Relaxed structures: amorphous Ge26Ag7Te43Se24

A learned potential made each cell by melting and quenching, and DFT then relaxed it at 0 K.

A cell of the glass, with its volume free (Ag6Ge26Se24Te43), relaxed in r2SCAN+rVV10:
99
Lattice="14.5206 0 0 0 14.5206 0 0 0 14.5206" pbc="T T T"
Ge 5.094 4.22 0.262
Se 2.561 9.781 0.271
Ge 2.527 1.505 0.37
Ge 7.982 6.538 0.435
Te 10.627 6.68 0.522
Ge 13.471 1.063 0.616
Se 1.492 3.589 0.579
Ge 13.477 3.613 1.04
Te 11.793 13.542 1.103
Se 0.993 14.352 1.113
Te 5.191 1.697 1.347
Te 4.084 8.009 1.544
Te 14.365 6.782 1.638
Ge 10.593 9.099 1.608
Te 9.739 0.84 1.778
Ge 1.333 11.317 2.015
Te 3.771 12.652 2.299
Se 8.373 9.473 2.436
Se 5.013 5.328 2.527
Te 7.763 13.275 2.621
Ge 7.314 5.91 2.726
Ge 1.962 7.522 3.01
Te 12.745 9.819 2.973
Te 8.494 3.743 3.545
Se 13.31 3.27 3.579
Ge 13.301 5.618 3.808
Ge 6.274 2.329 3.888
Ag 5.069 8.802 4.009
Te 10.874 6.549 4.066
Ge 14.212 0.536 4.153
Te 11.606 12.104 4.235
Te 1.467 9.748 4.27
Te 5.776 11.467 4.287
Se 2.067 1.549 4.432
Te 7.744 7.905 4.373
Ge 2.798 13.767 4.453
Se 0.665 12.765 4.732
Te 2.427 5.701 4.835
Te 7.526 0.221 5.031
Te 10.426 0.7 5.403
Te 5.02 3.368 5.902
Te 14.349 6.738 6.002
Ag 3.452 9.719 6.144
Te 8.017 11.342 6.111
Se 13.118 1.032 6.415
Te 4.269 7.108 6.406
Te 4.507 13.872 6.491
Te 11.402 7.263 6.711
Ge 3.016 1.736 6.883
Te 11.892 11.467 6.957
Te 9.711 4.797 7.227
Ge 13.457 13.472 7.558
Se 1.324 13.59 7.811
Te 8.008 2.336 7.867
Te 0.389 4.65 7.906
Se 6.986 8.334 7.934
Te 9.897 0.35 8.198
Ge 6.668 10.758 8.242
Te 4.042 11.287 8.238
Se 0.155 8.706 8.914
Ge 1.648 6.769 9.419
Te 5.221 1.886 9.553
Se 12.572 2.85 9.737
Ge 0.723 0.041 9.918
Te 9.52 5.508 9.852
Ge 7.44 7.131 9.943
Se 13.024 13.654 9.899
Te 10.94 10.247 9.997
Te 7.648 11.868 10.32
Te 0.545 2.715 10.359
Se 5.558 5.831 10.533
Ge 12.921 8.792 10.508
Ag 6.076 14.063 10.542
Ge 7.692 2.941 10.554
Te 3.548 9.507 10.841
Se 12.399 6.584 11.216
Se 2.258 13.539 11.417
Te 9.355 0.781 11.546
Se 3.664 2.707 11.478
Te 0.317 5.904 11.73
Se 8.394 8.442 11.694
Ge 11.614 2.13 11.813
Ag 5.224 11.482 11.807
Ge 4.692 7.464 12.032
Se 13.363 0.649 12.719
Ge 3.392 0.669 12.698
Ge 11.829 12.934 12.841
Se 13.479 9.286 12.917
Te 14.219 11.716 13.112
Se 5.347 13.993 13.126
Se 11.365 3.888 13.298
Te 3.044 5.867 13.344
Ag 1.196 8.009 13.351
Ge 6.733 8.135 13.377
Te 10.369 10.385 13.772
Se 7.436 4.402 13.933
Ag 9.314 2.432 14.138
Te 8.294 12.169 14.14
Te 6.049 10.5 14.353

A cell of the glass, with its volume free (Ag8Ge26Se24Te43), relaxed in r2SCAN+rVV10:
101
Lattice="14.5512 0 0 0 14.5512 0 0 0 14.5512" pbc="T T T"
Ag 10.205 6.918 0.184
Te 14.429 11.64 0.375
Se 2.806 0.015 0.485
Te 9.431 4.323 0.507
Se 0.828 3.221 0.648
Ge 5.839 7.019 0.607
Se 9.906 11.211 0.815
Te 0.106 7.448 0.89
Se 3.76 10.822 0.986
Te 13.558 14.181 0.958
Te 5.766 2.88 1.215
Ge 10.13 13.477 1.453
Te 7.727 0.02 1.633
Te 12.942 3.799 1.99
Se 3.873 4.18 2.263
Ge 8.23 8.682 2.315
Ge 11.81 10.424 2.274
Te 4.349 14.438 2.532
Se 7.138 6.514 2.895
Te 3.323 7.798 2.905
Te 10.708 8.01 2.921
Ag 13.574 6.261 3.192
Te 6.889 10.741 3.249
Ag 2.459 10.585 3.279
Te 10.692 3.036 3.569
Ge 10.981 14.111 3.876
Te 14.506 9.679 4.119
Te 0.078 13.266 4.255
Te 8.335 14.468 4.339
Ge 5.235 6.905 4.362
Ge 4.638 4.492 4.53
Ge 1.164 7.241 4.533
Te 11.069 11.506 4.702
Te 0.107 1.415 4.818
Ge 4.958 12.836 4.866
Te 6.311 2.55 5.17
Ge 8.569 10.767 5.239
Se 2.427 4.219 5.377
Te 8.659 4.453 5.431
Te 3.836 0.667 5.481
Ge 12.269 2.185 5.558
Te 12.251 6.404 5.649
Se 3.316 11.278 5.782
Te 8.522 8.335 6.251
Te 5.8 8.443 6.411
Ge 1.263 12.367 6.455
Te 10.88 0.492 6.891
Te 13.317 4.204 6.927
Se 2.035 7.745 6.897
Se 7.744 12.37 6.884
Te 14.243 10.348 7.155
Ge 2.795 5.525 7.337
Ag 14.003 7.405 7.679
Te 9.354 4.821 8.077
Se 10.906 10.634 8.065
Te 5.276 4.96 8.153
Te 6.919 1.107 8.284
Se 1.44 13.765 8.317
Te 4.188 0.795 8.601
Ge 8.864 11.553 8.847
Ge 13.481 13.518 8.784
Ag 10.438 2.356 8.938
Te 1.461 4.509 9.306
Ge 6.875 7.135 9.283
Te 5.262 11.135 9.466
Te 13.081 1.544 9.612
Se 12.139 7.177 9.683
Ge 14.131 10.476 9.932
Ge 11.825 9.581 9.987
Ge 7.521 3.921 10.075
Se 7.496 9.989 10.071
Se 9.695 13.402 10.173
Te 4.298 7.642 10.347
Ge 3.737 5.025 10.518
Ge 7.905 0.399 10.595
Se 13.859 12.561 11.096
Se 8.101 6.043 11.235
Se 0.787 8.767 11.186
Se 9.101 2.343 11.316
Ag 3.919 0.027 11.449
Te 5.059 2.921 11.533
Se 1.928 1.866 11.648
Ge 13.473 7.376 11.681
Te 10.259 9.898 12.004
Ge 4.784 11.06 12.045
Se 2.708 12.279 12.008
Te 13.968 1.614 12.214
Se 13.736 5.029 12.213
Ag 11.42 12.444 12.157
Te 6.408 14.502 12.743
Te 4.148 8.711 13
Se 2.926 5.438 13.124
Te 6.868 11.886 13.397
Ge 3.119 2.918 13.626
Te 12.193 8.519 13.721
Te 11.34 0.077 13.898
Te 6.913 4.737 13.862
Ag 11.915 4.694 14.047
Ge 0.738 5.306 14.088
Ge 2.364 12.28 14.425
Se 7.839 8.432 14.517

A cell of the glass, with its volume free (Ag6Ge26Se24Te43), relaxed in r2SCAN+rVV10:
99
Lattice="14.4646 0 0 0 14.4646 0 0 0 14.4646" pbc="T T T"
Te 1.159 9.074 0.101
Te 9.176 0.344 0.235
Ag 12.442 9.052 0.419
Se 11.63 11.485 0.408
Se 12.733 2.979 0.806
Te 0.708 13.473 0.937
Te 8.623 2.936 1.265
Ge 4.793 7.698 1.434
Te 12.851 6.78 1.8
Ge 2.555 3.164 1.959
Se 2.811 9.817 1.951
Se 10.457 5.989 2.195
Ge 10.968 3.617 2.287
Se 9.105 9.723 2.333
Te 5.378 0.593 2.396
Te 1.814 5.586 2.372
Te 7.011 6.197 2.352
Te 6.276 12.068 2.487
Te 10.639 14.18 2.537
Se 4.845 3.226 2.569
Ge 1.473 11.667 2.695
Te 1.114 1.59 3.521
Se 14.185 10.215 3.463
Ge 7.898 8.263 3.909
Ge 3.271 0.278 4.085
Ge 10.417 10.428 4.19
Te 8.756 0.733 4.336
Se 2.791 12.458 4.547
Te 5.67 9.533 4.619
Te 12.025 3.002 4.677
Ge 12.588 11.471 4.689
Ge 7.463 12.902 4.656
Ge 1.239 5.265 4.93
Se 11.255 8.41 5.115
Te 13.01 13.987 5.059
Te 5.14 5.435 5.315
Te 13.044 5.514 5.303
Te 2.332 7.633 5.311
Ge 6.667 3.073 5.756
Se 8.984 11.465 5.875
Se 9.288 5.473 6.125
Te 4.288 1.495 6.213
Ge 9.072 7.959 6.23
Ge 2.194 3.408 6.42
Se 0.457 9.061 6.433
Ag 10.157 13.97 6.598
Te 5.799 13.329 6.695
Te 5.956 7.751 6.848
Te 12.431 10.668 7.212
Ge 13.329 13.104 7.552
Ge 7.975 0.452 7.795
Te 0.294 2.102 7.812
Te 1.435 13.445 7.773
Ag 13.783 5.678 7.927
Se 3.293 10.379 7.907
Ge 3.292 7.821 8.134
Se 6.973 2.669 8.171
Te 3.61 4.786 8.233
Ge 9.854 5.461 8.412
Te 5.709 10.569 8.568
Te 0.554 7.917 8.819
Se 10.753 3.307 8.914
Se 11.183 7.381 8.996
Te 11.591 14.38 8.956
Te 13.182 3.717 9.693
Te 3.793 0.339 9.909
Se 8.022 6.002 9.895
Te 8.259 14.02 10.306
Se 4.721 7.472 10.383
Se 8.513 10.083 10.386
Ge 1.986 12.811 10.411
Ge 9.355 7.892 10.47
Te 2.373 4.001 10.612
Ag 11.447 12.552 10.979
Ge 0.955 6.186 11.209
Ag 5.986 9.59 11.348
Te 13.817 10.969 11.343
Ge 5.904 14.262 11.298
Te 0.624 0.514 11.438
Ge 3.052 7.268 12.042
Te 13.197 8.418 12.066
Te 10.908 5.145 12.542
Se 5.757 12.194 12.528
Se 2.723 9.579 12.608
Se 12.862 14.413 12.675
Te 9.826 11.072 12.75
Se 6.556 5.474 12.858
Te 6.119 1.667 13.089
Te 10.206 7.847 13.096
Se 0.601 4.942 13.345
Ge 13.51 12.316 13.651
Te 3.463 12.631 13.745
Te 2.08 2.203 14.045
Te 4.275 5.711 13.957
Ge 12.884 5.098 14.206
Ge 7.785 7.015 14.288
Te 6.362 9.204 14.265
Ge 4.129 0.607 14.406
Ag 7.775 12.221 14.425

A cell of the glass, with its volume free (Ag8Ge26Se24Te43), relaxed in r2SCAN+rVV10:
101
Lattice="14.5048 0 0 0 14.5048 0 0 0 14.5048" pbc="T T T"
Te 13.227 5.446 0.089
Te 2.059 4.575 0.307
Se 4.872 1.785 0.447
Te 3.725 9.147 0.447
Te 8.825 8.044 0.876
Ge 0.433 0.252 1.099
Se 6.107 5.557 1.085
Te 0.955 9.043 1.093
Ag 5.412 12.591 1.116
Se 2.548 13.221 1.056
Te 12.368 2.329 1.503
Te 8.76 2.622 1.478
Te 10.116 12.961 1.775
Te 12.279 8.984 1.885
Ge 4.699 7.285 2.053
Ge 12.08 6.38 2.205
Ge 6.366 1.907 2.323
Te 1.891 2.433 2.497
Te 9.575 5.812 2.648
Ge 11.819 0.163 2.902
Te 2.537 6.11 2.865
Te 7.841 9.765 3.041
Se 6.247 14.203 3.016
Se 13.941 13.614 3.114
Ge 2.537 12.247 3.179
Se 4.587 11.002 3.316
Ge 14.021 3.215 3.357
Ge 0.973 10.297 3.43
Se 13.72 5.563 3.82
Te 6.22 7.829 4.156
Ge 13.113 9.959 4.199
Te 6.089 3.629 4.282
Ag 8.538 13.981 4.273
Ag 3.374 3.894 4.485
Ag 9.28 2.869 4.582
Ge 10.001 8.779 4.646
Te 10.997 11.45 4.734
Se 10.781 0.679 4.94
Te 2.092 8.463 4.927
Te 2.953 13.828 5.251
Se 14.086 2.057 5.442
Ge 4.92 12.03 5.466
Te 10.608 5.07 5.734
Te 12.81 8.1 6.052
Te 7.349 12.309 6.272
Te 7.333 1.677 6.391
Te 0.363 12.009 6.549
Te 1.8 5.349 6.749
Se 8.536 8.697 6.661
Ge 3.11 2.836 7.033
Se 6.561 5.601 7.008
Ge 2.111 10.086 6.982
Ge 8.828 6.405 7.129
Ge 14.225 3.738 7.185
Ag 10.691 12.725 7.244
Se 4.372 10.607 7.347
Ge 13.542 9.998 7.674
Te 9.518 0.598 8.116
Ge 6.793 3.55 8.198
Te 12.01 4.747 8.278
Te 13.116 14.267 8.285
Se 11.509 10.511 8.802
Te 1.182 2.348 8.887
Se 0.979 9.124 8.902
Se 4.541 3.314 9.008
Te 5.918 12.931 9.076
Se 9.452 6.214 9.393
Ag 2.02 6.359 9.36
Te 4.744 7.444 9.39
Ge 7.955 14.274 9.996
Te 8.468 3.777 10.208
Ge 12.361 12.335 10.231
Se 12.666 1.378 10.26
Se 8.022 9.682 10.284
Te 0.763 12.738 10.542
Se 4.038 9.632 10.602
Ag 1.033 4.248 11.055
Ag 4.361 1.522 11.213
Se 12.762 4.327 11.201
Te 13.262 8.07 11.192
Se 7.27 1.506 11.427
Te 9.832 13.001 11.425
Te 4.269 13.212 11.489
Ge 6.14 9.736 11.721
Ge 14.287 0.408 11.821
Ge 4.596 6.435 11.816
Ge 9.739 9.336 11.992
Se 5.291 4.171 12.18
Te 2.026 6.574 12.31
Ge 10.718 0.905 12.424
Ge 12.003 6.179 12.431
Te 12.615 10.37 12.591
Te 1.742 1.942 12.68
Te 9.439 6.616 12.737
Te 0.813 11.239 12.925
Se 6.169 7.765 13.101
Te 6.39 11.964 13.144
Te 12.697 13.889 13.649
Se 8.704 10.418 13.966
Te 8.831 0.23 14.481
Ge 4.662 4.081 14.456

A cell of the glass, with its volume free (Ag6Ge26Se24Te43), relaxed in r2SCAN+rVV10:
99
Lattice="14.5368 0 0 0 14.5368 0 0 0 14.5368" pbc="T T T"
Ge 2.107 11.644 0.277
Se 8.234 6.084 0.36
Te 1.013 13.973 0.61
Ge 6.639 7.857 0.707
Se 0.683 9.728 0.725
Ag 9.212 13.239 0.814
Te 4.468 4.365 1.144
Te 4.487 11.064 1.09
Te 4.326 0.836 1.255
Se 7.798 9.856 1.358
Se 11.361 9.762 1.588
Ag 2.665 8.196 1.837
Ge 12.954 4.021 1.883
Ge 12.818 0.623 2.074
Te 10.694 2.379 2.327
Te 13.504 10.825 2.45
Ge 5.212 13.227 2.399
Te 0.565 6.246 2.561
Ge 5.765 2.497 2.788
Te 5.057 7.14 2.753
Se 14.521 2.387 2.982
Te 7.693 13.416 3.041
Te 7.937 4.339 3.763
Te 11.822 6.599 3.796
Se 1.875 9.895 4.113
Te 6.083 9.301 4.339
Te 12.435 13.665 4.267
Se 3.884 13.096 4.434
Ge 0.846 4.405 4.493
Se 4.129 2.495 4.744
Te 9.224 6.687 4.681
Ge 3.941 10.724 4.823
Ge 0.693 7.794 5.061
Te 10.417 10.225 5.375
Te 11.417 2.892 5.731
Te 2.867 6.197 5.66
Te 9.396 0.739 5.772
Te 1.171 1.428 5.897
Ge 13.135 0.927 5.998
Ge 7.88 2.882 5.973
Te 13.253 5.386 5.964
Te 8.185 11.566 6.321
Se 0.63 12.167 6.409
Ge 5.592 2.123 6.539
Se 6.394 6.74 6.919
Te 5.677 14.026 7.061
Te 4.753 10.329 7.34
Ge 4.235 7.655 7.419
Ge 11.743 10.238 7.629
Se 8.783 4.075 7.813
Ge 14.168 10.531 7.807
Se 0.65 8.414 7.899
Ag 2.671 4.838 8.142
Se 12.693 0.196 8.244
Te 9.174 7.866 8.341
Te 2.28 0.562 8.443
Ge 0.156 13.443 8.375
Ag 9.691 14.358 8.427
Ge 6.81 5.099 8.616
Se 11.71 8.065 8.602
Ge 8.511 10.426 8.711
Te 4.891 3.289 8.832
Te 0.093 4.177 8.887
Se 3.154 11.124 9.15
Se 6.942 14.029 9.333
Te 10.623 11.745 9.477
Se 3.711 7.302 9.704
Ge 1.982 9.053 9.929
Se 14.309 11.695 9.929
Te 11.647 2.899 10.145
Se 6.664 10.222 10.129
Ge 1.029 2.164 10.232
Te 9.265 1.573 10.621
Ge 5.587 12.444 10.749
Te 7.521 6.271 10.819
Te 11.266 5.396 11.209
Se 14.307 0.388 11.399
Te 1.055 5.791 11.548
Te 3.865 0.525 11.696
Te 2.67 3.094 12.03
Se 5.69 4.933 12.121
Te 12.761 8.886 12.332
Ag 0.97 9.207 12.339
Se 2.236 11.674 12.406
Se 9.476 9.629 12.549
Ge 1.656 14.011 12.591
Ag 9.603 14.292 12.626
Ge 13.32 5.241 12.79
Te 5.638 8.72 12.959
Te 7.105 13.03 13.114
Te 2.614 7.292 13.491
Ge 7.513 10.478 13.563
Ge 11.255 10.552 13.825
Te 13.392 2.928 13.931
Te 11.667 13.091 13.998
Te 10.093 2.513 14.085
Ge 6.641 4.433 14.23
Se 7.519 2.231 14.512
Te 12.835 7.124 14.51

A cell of the glass, with its volume free (Ag8Ge26Se24Te43), relaxed in r2SCAN+rVV10:
101
Lattice="14.5729 0 0 0 14.5729 0 0 0 14.5729" pbc="T T T"
Te 8.919 10.845 0.123
Ge 10.982 13.877 0.107
Te 8.173 7.889 0.272
Te 5.466 8.59 0.328
Se 8.512 13.758 0.268
Se 4.415 2.731 0.394
Te 11.208 2.007 0.603
Ag 9.817 5.265 0.637
Ge 2.532 1.28 0.776
Te 8.538 2.852 0.852
Te 0.189 2.368 1.115
Te 13.051 10.685 1.102
Te 4.97 12.585 1.103
Te 2.621 6.351 1.186
Te 0.752 12.247 1.359
Ge 4.168 4.447 2.03
Ag 13.741 14.563 2.092
Se 6.364 5.389 2.428
Te 11.486 12.896 2.573
Se 2.846 0.155 2.809
Se 13.85 6.263 2.871
Se 10.893 8.775 3.04
Te 8.295 10.992 3.28
Ge 5.727 11.326 3.294
Se 10.084 5.551 3.4
Te 4.346 9.11 3.613
Ge 1.051 1.696 3.789
Ge 8.548 8.333 3.776
Te 7.65 0.09 3.906
Ge 11.953 6.937 4.076
Ge 1.246 6.566 4.293
Te 9.371 3.279 4.41
Te 3.201 4.015 4.381
Ge 6.872 4.205 4.476
Te 5.323 2.121 4.625
Te 0.857 9.362 4.756
Te 10.209 14.413 4.936
Te 14.331 14 4.97
Te 5.728 13.125 5.221
Te 13.349 3.534 5.61
Te 11.87 11.506 5.735
Te 2.131 12.84 5.871
Ge 3.294 9.233 6.041
Ge 13.377 9.468 6.349
Se 7.344 5.545 6.436
Se 12.138 7.381 6.443
Te 0.613 5.279 6.641
Te 9.149 8.428 6.639
Se 6.724 9.47 6.871
Ag 14.21 1.303 7.007
Se 3.598 6.991 6.963
Te 3.478 0.265 7.281
Te 11.017 3.879 7.447
Ge 5.937 7.272 7.352
Ge 10.319 10.626 7.592
Te 3.905 10.813 7.956
Te 7.615 1.197 8.183
Se 8.542 12.037 8.348
Se 11.775 0.145 8.424
Ge 13.747 10.035 8.708
Te 4.416 3.786 8.872
Se 0.366 12.082 8.93
Ge 9.513 14.128 8.976
Ge 8.731 3.533 9.067
Te 0.384 1.447 9.619
Se 6.627 7.114 9.636
Se 11.548 10.181 9.607
Te 12.308 4.828 9.822
Ge 6.59 4.711 9.913
Ge 2.48 5.519 9.908
Se 0.373 8.386 9.932
Ge 13.568 13.83 9.853
Te 2.985 14.383 9.955
Ag 5.401 1.459 10.105
Te 10.017 6.434 10.138
Ag 2.985 9.308 10.076
Te 5.618 12.732 10.068
Ge 9.489 2.419 11.24
Se 9.714 14.522 11.409
Se 3.802 7.1 11.466
Te 5.509 10.44 11.532
Ge 14.353 9.615 12.028
Te 1.583 4.024 12.074
Te 11.83 3.035 12.244
Ag 10.569 8.38 12.173
Se 9.682 10.884 12.21
Se 1.902 10.821 12.413
Ge 7.593 13.481 12.457
Te 13.18 13.537 12.461
Se 6.146 0.959 12.603
Te 6.33 4.862 12.56
Ag 8.798 6.195 12.629
Ge 7.717 2.694 12.925
Ag 12.259 10.87 12.932
Te 13.33 5.729 13.031
Ge 2.335 6.23 13.146
Se 2.745 14.477 13.329
Ge 1.017 12.802 13.412
Se 0.399 7.751 13.617
Ge 6.2 10.959 14.052
Te 11.549 7.239 14.555
